Relaxed structures: F-43m CdS(100) on Cmce BaB2Se6(001)

8 cells of CdS(100) on 3 of BaB2Se6(001), with [001] along [100]; the film is strained by −1.5% and −3.8% in the plane and +4.0% along its normal. The learned potential PET-MAD placed the film on the substrate, for up to three pairs of terminations. DFT then relaxed up to 6 Å on each side of the interface, with the rest of the substrate held and the rest of the film rigid, and the same atoms of each slab alone.

The interface (24 B, 12 Ba, 64 Cd, 64 S and 72 Se atoms), relaxed in r2SCAN+rVV10:
236
Lattice="9.3212 6.3585 0 -11.1669 6.3585 0 0 0 56" pbc="T T F"
Se -2.694 3.942 6.529
Se 4.135 3.942 6.529
Se -0.202 10.3 6.529
Se 0.425 3.172 6.889
Se -7.452 7.116 6.894
Se -0.622 7.116 6.894
Se 6.207 7.116 6.894
Se -3.913 9.531 6.889
Se 2.917 9.531 6.889
B -3.262 2.515 7.898
B 3.567 2.515 7.898
B -1.158 3.95 7.896
B 5.671 3.95 7.896
B -0.77 8.874 7.898
B 1.333 10.308 7.896
Ba -0.023 0.021 8.263
Ba -4.36 6.38 8.263
Ba 2.469 6.38 8.263
Se -5.031 2.913 8.818
Se 1.799 2.913 8.818
Se -7.719 5.74 8.821
Se -0.89 5.74 8.821
Se 5.94 5.74 8.821
Se -2.539 9.272 8.818
Se -1.85 2.708 9.425
Se -6.187 9.066 9.425
Se 0.642 9.066 9.425
Se -3.898 5.715 11.655
Se 2.931 5.715 11.655
Se -1.407 12.073 11.655
Se 1.148 2.506 12.12
Se -7.089 6.204 12.12
Se -0.26 6.204 12.12
Se 6.569 6.204 12.12
Se -3.189 8.864 12.12
Se 3.64 8.864 12.12
B 1.059 0.722 13.094
Ba -2.169 3.179 13.094
Ba 4.661 3.179 13.094
B -5.397 5.636 13.094
B 1.433 5.636 13.094
B 8.262 5.636 13.094
B -3.278 7.081 13.094
B 3.551 7.081 13.094
Ba 0.323 9.538 13.094
Se -5.486 3.853 14.068
Se 1.344 3.853 14.068
Se -8.415 6.513 14.068
Se -1.586 6.513 14.068
Se 5.244 6.513 14.068
Se -2.994 10.211 14.068
Se -0.439 0.644 14.532
Se -4.777 7.002 14.532
Se 2.053 7.002 14.532
Se -2.608 3.823 16.805
Se 4.221 3.823 16.805
Se -0.116 10.182 16.805
Se 0.583 3.334 17.269
Se -7.654 7.032 17.269
Se -0.825 7.032 17.269
Se 6.004 7.032 17.269
Se -3.754 9.693 17.269
Se 3.075 9.693 17.269
Ba 0 0 18.243
B -3.228 2.457 18.243
B 3.602 2.457 18.243
B -1.11 3.902 18.243
B 5.72 3.902 18.243
Ba -4.337 6.359 18.243
Ba 2.492 6.358 18.243
B -0.736 8.815 18.243
B 1.382 10.26 18.243
Se -4.921 3.025 19.218
Se 1.909 3.025 19.218
Se -7.85 5.685 19.218
Se -1.021 5.685 19.218
Se 5.809 5.685 19.218
Se -2.429 9.383 19.218
Se -1.73 2.535 19.682
Se -6.067 8.894 19.682
Se 0.762 8.894 19.682
Se -3.934 5.855 21.885
Se -1.449 12.217 21.871
Se 2.885 5.908 21.96
Se 1.305 2.628 22.418
Se -7.142 6.105 22.43
Se -2.969 9.006 22.421
Se -0.317 6.183 22.509
Se 6.502 6.159 22.494
Se 3.744 8.983 22.562
Ba -2.162 3.259 23.132
Ba 4.617 3.298 23.108
Ba 0.326 9.608 23.156
B 1.084 0.82 23.332
B -3.251 7.205 23.322
B -5.391 5.697 23.381
B 1.424 5.701 23.441
B 8.285 5.725 23.389
B 3.558 7.178 23.478
Se 1.494 3.913 24.411
Se -8.467 6.471 24.373
Se -1.705 6.467 24.424
Se -2.813 10.315 24.409
Se -5.3 3.993 24.504
Se 5.215 6.517 24.474
Se -4.861 7.275 24.602
Se -0.424 0.814 24.717
Se 1.995 7.11 24.839
Cd 3.388 5.923 27.151
Cd -4.36 7.353 27.399
Cd -1.145 2.577 27.626
Cd 0.277 10.663 27.585
S 3.147 3.625 27.711
S -0.714 4.87 27.776
S 3.971 8.125 27.845
S -0.128 8.37 27.75
S -3.96 9.645 27.817
S -4.798 5.084 27.894
S -8.63 6.574 27.902
S 7.716 6.671 27.965
Cd 1.268 4.259 29.331
Cd 1.911 8.202 29.337
Cd -6.026 9.822 29.298
Cd -2.731 5.018 29.38
Cd -6.679 5.845 29.441
Cd -10.687 6.625 29.443
Cd -2.061 8.98 29.369
Cd 5.767 7.376 29.46
S 0.85 2.298 30.897
S -3.091 3.038 30.92
S 5.481 5.369 30.933
S 1.564 6.23 30.887
S -2.408 7.008 30.902
S -6.34 7.861 30.904
S 2.236 10.179 30.904
S -1.686 10.959 30.913
Cd -1.128 2.645 32.424
Cd -5.085 3.44 32.424
Cd 3.533 5.824 32.424
Cd -0.424 6.619 32.424
Cd -4.381 7.414 32.424
Cd -8.338 8.209 32.424
Cd 0.28 10.593 32.424
Cd -3.677 11.388 32.424
S 3.181 3.837 33.949
S -0.776 4.632 33.949
S -4.733 5.427 33.949
S -8.69 6.222 33.949
S 7.841 7.016 33.949
S 3.885 7.811 33.949
S -0.072 8.606 33.949
S -4.029 9.401 33.949
Cd 1.202 4.235 35.473
Cd -2.754 5.029 35.473
Cd -6.711 5.824 35.473
Cd -10.668 6.619 35.473
Cd 5.863 7.414 35.473
Cd 1.906 8.209 35.473
Cd -2.051 9.004 35.473
Cd -6.007 9.798 35.473
S 0.851 2.248 36.998
S -3.106 3.042 36.998
S 5.511 5.427 36.998
S 1.554 6.222 36.998
S -2.402 7.016 36.998
S -6.359 7.811 36.998
S 2.258 10.196 36.998
S -1.699 10.991 36.998
Cd -1.128 2.645 38.522
Cd -5.085 3.44 38.522
Cd 3.533 5.824 38.522
Cd -0.424 6.619 38.522
Cd -4.381 7.414 38.522
Cd -8.338 8.209 38.522
Cd 0.28 10.593 38.522
Cd -3.677 11.388 38.522
S 3.181 3.837 40.047
S -0.776 4.632 40.047
S -4.733 5.427 40.047
S -8.69 6.222 40.047
S 7.841 7.016 40.047
S 3.885 7.811 40.047
S -0.072 8.606 40.047
S -4.029 9.401 40.047
Cd 1.202 4.235 41.571
Cd -2.754 5.029 41.571
Cd -6.711 5.824 41.571
Cd -10.668 6.619 41.571
Cd 5.863 7.414 41.571
Cd 1.906 8.209 41.571
Cd -2.051 9.004 41.571
Cd -6.007 9.798 41.571
S 0.851 2.248 43.096
S -3.106 3.042 43.096
S 5.511 5.427 43.096
S 1.554 6.222 43.096
S -2.402 7.016 43.096
S -6.359 7.811 43.096
S 2.258 10.196 43.096
S -1.699 10.991 43.096
Cd -1.128 2.645 44.62
Cd -5.085 3.44 44.62
Cd 3.533 5.824 44.62
Cd -0.424 6.619 44.62
Cd -4.381 7.414 44.62
Cd -8.338 8.209 44.62
Cd 0.28 10.593 44.62
Cd -3.677 11.388 44.62
S 3.17 3.827 46.13
S -0.768 4.643 46.13
S -4.743 5.417 46.13
S -8.682 6.233 46.13
S 7.831 7.006 46.13
S 3.893 7.822 46.13
S -0.083 8.596 46.13
S -4.021 9.412 46.13
Cd 1.202 4.232 47.68
Cd -2.757 5.023 47.654
Cd -6.712 5.821 47.68
Cd -10.671 6.613 47.654
Cd 5.862 7.411 47.68
Cd 1.904 8.203 47.654
Cd -2.051 9.001 47.68
Cd -6.01 9.792 47.654
S 0.555 2.289 49.215
S -2.81 2.993 49.22
S 5.215 5.468 49.215
S 1.85 6.173 49.22
S -2.698 7.058 49.215
S -6.064 7.762 49.22
S 1.962 10.237 49.215
S -1.403 10.941 49.22
Cd -5.087 3.429 49.465
Cd -0.426 6.609 49.465
Cd -8.34 8.198 49.465
Cd -3.679 11.378 49.465

The strained slab of F-43m CdS(100) alone (64 Cd and 64 S atoms), relaxed in r2SCAN+rVV10:
128
Lattice="9.3212 6.3585 0 -11.1669 6.3585 0 0 0 35.84" pbc="T T F"
Cd -1.121 2.66 6.979
Cd 3.541 5.84 6.982
Cd -4.373 7.429 6.979
Cd 0.288 10.609 6.979
S 3.121 3.558 7.221
S -0.705 4.938 7.226
S -4.792 5.148 7.219
S -8.617 6.529 7.225
S 7.782 6.739 7.22
S 3.956 8.12 7.228
S -0.131 8.328 7.219
S -3.957 9.708 7.226
Cd 1.211 4.24 8.786
Cd -2.752 5.035 8.76
Cd -6.703 5.83 8.785
Cd -10.665 6.626 8.758
Cd 5.871 7.421 8.786
Cd 1.909 8.216 8.76
Cd -2.041 9.011 8.786
Cd -6.005 9.805 8.76
S 0.84 2.251 10.31
S -3.09 3.054 10.311
S 5.5 5.429 10.312
S 1.57 6.233 10.311
S -2.412 7.019 10.31
S -6.344 7.822 10.311
S 2.247 10.198 10.31
S -1.682 11.003 10.311
Cd -1.126 2.646 11.821
Cd -5.083 3.441 11.821
Cd 3.535 5.826 11.821
Cd -0.422 6.62 11.821
Cd -4.379 7.415 11.821
Cd -8.336 8.21 11.821
Cd 0.281 10.595 11.821
Cd -3.675 11.389 11.821
S 3.183 3.838 13.345
S -0.774 4.633 13.345
S -4.731 5.428 13.345
S -8.688 6.223 13.345
S 7.843 7.018 13.345
S 3.886 7.813 13.345
S -0.07 8.607 13.345
S -4.027 9.402 13.345
Cd 1.204 4.236 14.87
Cd -2.753 5.031 14.87
Cd -6.709 5.826 14.87
Cd -10.666 6.62 14.87
Cd 5.865 7.415 14.87
Cd 1.908 8.21 14.87
Cd -2.049 9.005 14.87
Cd -6.006 9.8 14.87
S 0.852 2.249 16.395
S -3.104 3.044 16.395
S 5.513 5.428 16.395
S 1.556 6.223 16.395
S -2.401 7.018 16.395
S -6.358 7.813 16.395
S 2.26 10.197 16.395
S -1.697 10.992 16.395
Cd -1.126 2.646 17.919
Cd -5.083 3.441 17.919
Cd 3.535 5.826 17.919
Cd -0.422 6.62 17.919
Cd -4.379 7.415 17.919
Cd -8.336 8.21 17.919
Cd 0.281 10.595 17.919
Cd -3.675 11.389 17.919
S 3.183 3.838 19.443
S -0.774 4.633 19.443
S -4.731 5.428 19.443
S -8.688 6.223 19.443
S 7.843 7.018 19.443
S 3.886 7.813 19.443
S -0.07 8.607 19.443
S -4.027 9.402 19.443
Cd 1.204 4.236 20.968
Cd -2.753 5.031 20.968
Cd -6.709 5.826 20.968
Cd -10.666 6.62 20.968
Cd 5.865 7.415 20.968
Cd 1.908 8.21 20.968
Cd -2.049 9.005 20.968
Cd -6.006 9.8 20.968
S 0.852 2.249 22.492
S -3.104 3.044 22.492
S 5.513 5.428 22.492
S 1.556 6.223 22.492
S -2.401 7.018 22.492
S -6.358 7.813 22.492
S 2.26 10.197 22.492
S -1.697 10.992 22.492
Cd -1.126 2.646 24.017
Cd -5.083 3.441 24.017
Cd 3.535 5.826 24.017
Cd -0.422 6.62 24.017
Cd -4.379 7.415 24.017
Cd -8.336 8.21 24.017
Cd 0.281 10.595 24.017
Cd -3.675 11.389 24.017
S 3.172 3.828 25.526
S -0.766 4.644 25.527
S -4.742 5.418 25.526
S -8.68 6.234 25.527
S 7.833 7.008 25.526
S 3.894 7.824 25.527
S -0.081 8.597 25.526
S -4.019 9.413 25.527
Cd 1.203 4.233 27.077
Cd -2.755 5.024 27.05
Cd -6.71 5.823 27.077
Cd -10.669 6.614 27.05
Cd 5.864 7.412 27.077
Cd 1.905 8.204 27.05
Cd -2.05 9.002 27.077
Cd -6.008 9.793 27.05
S 0.556 2.29 28.612
S -2.809 2.995 28.617
S 5.217 5.47 28.612
S 1.852 6.174 28.617
S -2.697 7.059 28.612
S -6.062 7.763 28.617
S 1.964 10.238 28.612
S -1.401 10.943 28.617
Cd -5.085 3.431 28.861
Cd -0.424 6.61 28.861
Cd -8.338 8.2 28.861
Cd -3.677 11.379 28.861

The interface (24 B, 12 Ba, 64 Cd, 64 S and 72 Se atoms), relaxed in r2SCAN+rVV10:
236
Lattice="9.3212 6.3585 0 -11.1669 6.3585 0 0 0 57.6" pbc="T T F"
Se -2.694 3.942 6.618
Se 4.135 3.942 6.618
Se -0.202 10.3 6.618
Se 0.425 3.172 6.977
Se -7.452 7.116 6.983
Se -0.622 7.116 6.983
Se 6.207 7.116 6.983
Se -3.913 9.531 6.977
Se 2.917 9.531 6.977
B -3.262 2.515 7.986
B 3.567 2.515 7.986
B -1.158 3.95 7.985
B 5.671 3.95 7.985
B -0.77 8.874 7.986
B 1.333 10.308 7.985
Ba -0.023 0.021 8.352
Ba -4.36 6.38 8.352
Ba 2.469 6.38 8.352
Se -5.031 2.913 8.906
Se 1.799 2.913 8.906
Se -7.719 5.74 8.91
Se -0.89 5.74 8.91
Se 5.94 5.74 8.91
Se -2.539 9.272 8.906
Se -1.85 2.708 9.513
Se -6.187 9.066 9.513
Se 0.642 9.066 9.513
Se -3.898 5.715 11.744
Se 2.931 5.715 11.744
Se -1.407 12.073 11.744
Se 1.148 2.506 12.208
Se -7.089 6.204 12.208
Se -0.26 6.204 12.208
Se 6.569 6.204 12.208
Se -3.189 8.864 12.208
Se 3.64 8.864 12.208
B 1.059 0.722 13.183
Ba -2.169 3.179 13.183
Ba 4.661 3.179 13.183
B -5.397 5.636 13.183
B 1.433 5.636 13.183
B 8.262 5.636 13.183
B -3.278 7.081 13.183
B 3.551 7.081 13.183
Ba 0.323 9.538 13.183
Se -5.486 3.853 14.157
Se 1.344 3.853 14.157
Se -8.415 6.513 14.157
Se -1.586 6.513 14.157
Se 5.244 6.513 14.157
Se -2.994 10.211 14.157
Se -0.439 0.644 14.621
Se -4.777 7.002 14.621
Se 2.053 7.002 14.621
Se -2.608 3.823 16.893
Se 4.221 3.823 16.893
Se -0.116 10.182 16.893
Se 0.583 3.334 17.358
Se -7.654 7.032 17.358
Se -0.825 7.032 17.358
Se 6.004 7.032 17.358
Se -3.754 9.693 17.358
Se 3.075 9.693 17.358
Ba 0 0 18.332
B -3.228 2.457 18.332
B 3.602 2.457 18.332
B -1.11 3.902 18.332
B 5.72 3.902 18.332
Ba -4.337 6.359 18.332
Ba 2.492 6.358 18.332
B -0.736 8.815 18.332
B 1.382 10.26 18.332
Se -4.921 3.025 19.306
Se 1.909 3.025 19.306
Se -7.85 5.685 19.306
Se -1.021 5.685 19.306
Se 5.809 5.685 19.306
Se -2.429 9.383 19.306
Se -1.73 2.535 19.77
Se -6.067 8.894 19.77
Se 0.762 8.894 19.77
Se -1.447 12.049 22.031
Se -3.909 5.633 22.067
Se 2.97 5.707 22.15
Se -3.268 8.807 22.427
Se 1.083 2.426 22.502
Se -0.214 6.112 22.548
Se -7.008 6.212 22.613
Se 6.507 6.198 22.627
Se 3.664 8.844 22.656
B -3.259 7.046 23.438
Ba 0.252 9.518 23.433
Ba -2.126 3.156 23.456
B -10.106 7.013 23.49
B -2.924 11.929 23.482
B -5.341 5.57 23.574
B 1.456 5.562 23.575
B 3.541 7.064 23.607
Ba -6.445 9.538 23.637
Se -1.588 6.535 24.44
Se -3.007 10.124 24.375
Se 1.452 3.716 24.482
Se -8.431 6.472 24.508
Se -5.423 3.834 24.605
Se 5.217 6.494 24.625
Se -0.458 0.538 24.959
Se -4.695 6.983 24.953
Se 1.964 7.035 24.955
S -1.766 3.649 26.454
S -0.433 9.901 26.494
S -5.473 9.556 26.818
S 2.374 4.36 27.145
Cd -1.951 11.548 27.504
Cd 0.139 3.02 27.853
Cd -3.899 7.859 27.879
Cd 1.214 10.662 28.04
Cd -3.48 3.326 28.053
Cd 4.789 5.284 28.058
Cd 1.291 6.408 28.106
Cd -7.428 8.643 28.155
S -0.249 0.776 29.15
S -3.866 5.616 29.213
S 5.092 7.609 29.221
S -7.627 6.377 29.281
S -2.714 9.593 29.339
S 1.32 8.531 29.429
S 0.047 4.814 29.677
S 4.303 3.848 30.088
Cd -5.71 5.904 30.935
Cd -9.623 6.68 30.917
Cd 7.114 7.401 30.859
Cd -0.793 8.975 30.866
Cd 2.046 4.328 31.019
Cd -2.04 5.182 30.968
Cd 3.284 8.182 30.967
Cd -4.572 9.793 30.978
S 1.986 2.288 32.45
S -1.971 3.083 32.45
S -5.928 3.878 32.45
S 6.646 5.468 32.45
S 2.689 6.262 32.45
S -1.268 7.057 32.45
S -5.224 7.852 32.45
S -0.564 11.031 32.45
Cd 0.007 2.686 33.974
Cd -3.95 3.481 33.974
Cd 4.668 5.865 33.974
Cd 0.711 6.66 33.974
Cd -3.246 7.455 33.974
Cd -7.203 8.249 33.974
Cd 1.415 10.634 33.974
Cd -2.542 11.429 33.974
S -0.345 0.699 35.499
S 4.316 3.878 35.499
S 0.359 4.673 35.499
S -3.598 5.468 35.499
S -7.555 6.262 35.499
S 5.02 7.852 35.499
S 1.063 8.647 35.499
S -2.894 9.442 35.499
Cd 2.337 4.275 37.023
Cd -1.619 5.07 37.023
Cd -5.576 5.865 37.023
Cd -9.533 6.66 37.023
Cd 6.998 7.455 37.023
Cd 3.041 8.249 37.023
Cd -0.916 9.044 37.023
Cd -4.873 9.839 37.023
S 1.986 2.288 38.548
S -1.971 3.083 38.548
S -5.928 3.878 38.548
S 6.646 5.468 38.548
S 2.689 6.262 38.548
S -1.268 7.057 38.548
S -5.224 7.852 38.548
S -0.564 11.031 38.548
Cd 0.007 2.686 40.072
Cd -3.95 3.481 40.072
Cd 4.668 5.865 40.072
Cd 0.711 6.66 40.072
Cd -3.246 7.455 40.072
Cd -7.203 8.249 40.072
Cd 1.415 10.634 40.072
Cd -2.542 11.429 40.072
S -0.345 0.699 41.597
S 4.316 3.878 41.597
S 0.359 4.673 41.597
S -3.598 5.468 41.597
S -7.555 6.262 41.597
S 5.02 7.852 41.597
S 1.063 8.647 41.597
S -2.894 9.442 41.597
Cd 2.337 4.275 43.121
Cd -1.619 5.07 43.121
Cd -5.576 5.865 43.121
Cd -9.533 6.66 43.121
Cd 6.998 7.455 43.121
Cd 3.041 8.249 43.121
Cd -0.916 9.044 43.121
Cd -4.873 9.839 43.121
S 1.986 2.288 44.646
S -1.971 3.083 44.646
S -5.928 3.878 44.646
S 6.646 5.468 44.646
S 2.689 6.262 44.646
S -1.268 7.057 44.646
S -5.224 7.852 44.646
S -0.564 11.031 44.646
Cd -0.011 2.693 46.167
Cd -3.936 3.47 46.161
Cd 4.65 5.872 46.167
Cd 0.725 6.649 46.161
Cd -3.264 7.462 46.167
Cd -7.189 8.239 46.161
Cd 1.397 10.641 46.167
Cd -2.528 11.418 46.161
S -0.329 0.689 47.68
S 4.331 3.868 47.68
S 0.382 4.672 47.702
S -3.582 5.458 47.68
S -7.532 6.261 47.702
S 5.042 7.851 47.702
S 1.078 8.637 47.68
S -2.871 9.441 47.702
Cd 2.296 3.839 49.171
Cd -5.617 5.429 49.171
Cd -1.506 5.482 49.166
Cd 6.957 7.019 49.171
Cd -9.42 7.072 49.166
Cd -0.957 8.608 49.171
Cd 3.154 8.661 49.166
Cd -4.759 10.251 49.166
S 1.863 2.3 50.934
S -6.051 3.89 50.934
S 6.523 5.48 50.934
S -1.391 7.069 50.934

The strained slab of F-43m CdS(100) alone (64 Cd and 64 S atoms), relaxed in r2SCAN+rVV10:
128
Lattice="9.3212 6.3585 0 -11.1669 6.3585 0 0 0 38.4" pbc="T T F"
S -1.956 3.183 6.815
S 2.698 6.343 6.812
S -5.218 7.92 6.812
S -0.545 11.152 6.814
Cd -0.426 2.726 8.578
Cd -3.536 3.357 8.584
Cd 4.232 5.913 8.579
Cd 1.122 6.531 8.583
Cd -3.684 7.495 8.579
Cd -6.792 8.123 8.584
Cd 0.982 10.682 8.578
Cd -2.128 11.302 8.582
S -0.357 0.672 10.047
S 4.309 3.854 10.043
S -3.606 5.442 10.049
S 1.051 8.623 10.041
S 0.358 4.64 10.071
S -7.557 6.234 10.075
S 5.014 7.824 10.07
S -2.897 9.411 10.066
Cd 2.342 4.243 11.587
Cd -1.622 5.074 11.583
Cd -5.574 5.834 11.589
Cd -9.541 6.665 11.583
Cd 6.997 7.424 11.588
Cd 3.032 8.255 11.582
Cd -0.914 9.013 11.587
Cd -4.877 9.844 11.582
S 1.977 2.275 13.104
S -1.98 3.07 13.104
S -5.937 3.865 13.104
S 6.637 5.455 13.104
S 2.68 6.249 13.104
S -1.277 7.044 13.104
S -5.233 7.839 13.104
S -0.573 11.018 13.104
Cd -0.002 2.673 14.629
Cd -3.959 3.467 14.629
Cd 4.659 5.852 14.629
Cd 0.702 6.647 14.629
Cd -3.255 7.442 14.629
Cd -7.212 8.236 14.629
Cd 1.406 10.621 14.629
Cd -2.551 11.416 14.629
S -0.354 0.686 16.153
S 4.307 3.865 16.153
S 0.35 4.66 16.153
S -3.607 5.455 16.153
S -7.564 6.249 16.153
S 5.011 7.839 16.153
S 1.054 8.634 16.153
S -2.903 9.429 16.153
Cd 2.328 4.262 17.678
Cd -1.628 5.057 17.678
Cd -5.585 5.852 17.678
Cd -9.542 6.647 17.678
Cd 6.989 7.442 17.678
Cd 3.032 8.236 17.678
Cd -0.925 9.031 17.678
Cd -4.882 9.826 17.678
S 1.977 2.275 19.202
S -1.98 3.07 19.202
S -5.937 3.865 19.202
S 6.637 5.455 19.202
S 2.68 6.249 19.202
S -1.277 7.044 19.202
S -5.233 7.839 19.202
S -0.573 11.018 19.202
Cd -0.002 2.673 20.727
Cd -3.959 3.467 20.727
Cd 4.659 5.852 20.727
Cd 0.702 6.647 20.727
Cd -3.255 7.442 20.727
Cd -7.212 8.236 20.727
Cd 1.406 10.621 20.727
Cd -2.551 11.416 20.727
S -0.354 0.686 22.251
S 4.307 3.865 22.251
S 0.35 4.66 22.251
S -3.607 5.455 22.251
S -7.564 6.249 22.251
S 5.011 7.839 22.251
S 1.054 8.634 22.251
S -2.903 9.429 22.251
Cd 2.328 4.262 23.776
Cd -1.628 5.057 23.776
Cd -5.585 5.852 23.776
Cd -9.542 6.647 23.776
Cd 6.989 7.442 23.776
Cd 3.032 8.236 23.776
Cd -0.925 9.031 23.776
Cd -4.882 9.826 23.776
S 1.977 2.275 25.3
S -1.98 3.07 25.3
S -5.937 3.865 25.3
S 6.637 5.455 25.3
S 2.68 6.249 25.3
S -1.277 7.044 25.3
S -5.233 7.839 25.3
S -0.573 11.018 25.3
Cd -0.02 2.68 26.821
Cd -3.945 3.457 26.816
Cd 4.641 5.859 26.821
Cd 0.716 6.636 26.816
Cd -3.273 7.449 26.821
Cd -7.198 8.226 26.816
Cd 1.388 10.628 26.821
Cd -2.537 11.405 26.816
S -0.338 0.676 28.334
S 4.322 3.855 28.334
S -3.591 5.445 28.334
S 1.069 8.624 28.334
S 0.373 4.659 28.357
S -7.541 6.248 28.357
S 5.033 7.838 28.357
S -2.88 9.428 28.357
Cd 2.287 3.826 29.826
Cd -5.626 5.416 29.826
Cd -1.515 5.469 29.821
Cd 6.948 7.006 29.826
Cd -9.429 7.059 29.821
Cd -0.966 8.595 29.826
Cd 3.145 8.648 29.821
Cd -4.768 10.238 29.821
S 1.854 2.287 31.588
S -6.06 3.877 31.588
S 6.514 5.467 31.588
S -1.4 7.056 31.588
